Relaxed structures: Fm-3m CoSi2(111) on P4/nmm SnO(001)

6 cells of CoSi2(111) on 5 of SnO(001), with [10-1] along [100]; the film is strained by +1.2% and −2.6% in the plane and +0.8% along its normal. The learned potential PET-MAD placed the film on the substrate, for up to three pairs of terminations. DFT then relaxed up to 6 Å on each side of the interface, with the rest of the substrate held and the rest of the film rigid, and the same atoms of each slab alone.

The strained slab of Fm-3m CoSi2(111) alone (24 Co and 48 Si atoms), relaxed in r2SCAN+rVV10:
72
Lattice="3.7972 0 0 0 18.9861 0 0 0 24" pbc="T T F"
Si 1.911 0.22 6.708
Si 0.012 3.385 6.708
Si 1.911 6.549 6.708
Si 0.012 9.713 6.708
Si 1.911 12.877 6.708
Si 0.012 16.042 6.709
Co 0.012 1.252 7.374
Co 1.911 4.417 7.374
Co 0.012 7.581 7.374
Co 1.911 10.745 7.374
Co 0.012 13.91 7.374
Co 1.911 17.074 7.374
Si 1.911 2.289 8.16
Si 0.012 5.453 8.16
Si 1.911 8.617 8.16
Si 0.012 11.782 8.16
Si 1.911 14.946 8.16
Si 0.012 18.11 8.16
Si 0.013 1.277 9.662
Si 1.911 4.441 9.662
Si 0.013 7.605 9.662
Si 1.911 10.77 9.662
Si 0.013 13.934 9.663
Si 1.911 17.099 9.663
Co 1.912 2.306 10.458
Co 0.013 5.471 10.458
Co 1.912 8.635 10.458
Co 0.013 11.799 10.458
Co 1.912 14.964 10.458
Co 0.013 18.128 10.458
Si 1.912 0.161 11.239
Si 0.013 3.326 11.239
Si 1.912 6.49 11.239
Si 0.013 9.655 11.239
Si 1.911 12.819 11.239
Si 0.013 15.983 11.239
Si 1.912 2.3 12.752
Si 0.014 5.465 12.752
Si 1.912 8.629 12.752
Si 0.014 11.793 12.752
Si 1.912 14.958 12.752
Si 0.014 18.122 12.752
Co 1.91 0.16 13.541
Co 0.012 3.325 13.541
Co 1.91 6.489 13.541
Co 0.012 9.653 13.541
Co 1.91 12.818 13.541
Co 0.012 15.982 13.541
Si 0.014 1.19 14.333
Si 1.912 4.354 14.333
Si 0.014 7.519 14.333
Si 1.912 10.683 14.333
Si 0.014 13.847 14.333
Si 1.912 17.012 14.333
Si 1.909 0.165 15.837
Si 0.011 3.329 15.837
Si 1.909 6.494 15.837
Si 0.011 9.658 15.837
Si 1.909 12.822 15.837
Si 0.011 15.987 15.837
Co 0.009 1.197 16.636
Co 1.908 4.362 16.636
Co 0.009 7.526 16.636
Co 1.908 10.69 16.636
Co 0.009 13.854 16.636
Co 1.908 17.019 16.636
Si 1.908 2.232 17.27
Si 0.01 5.396 17.27
Si 1.908 8.56 17.27
Si 0.01 11.725 17.27
Si 1.908 14.889 17.27
Si 0.01 18.053 17.27
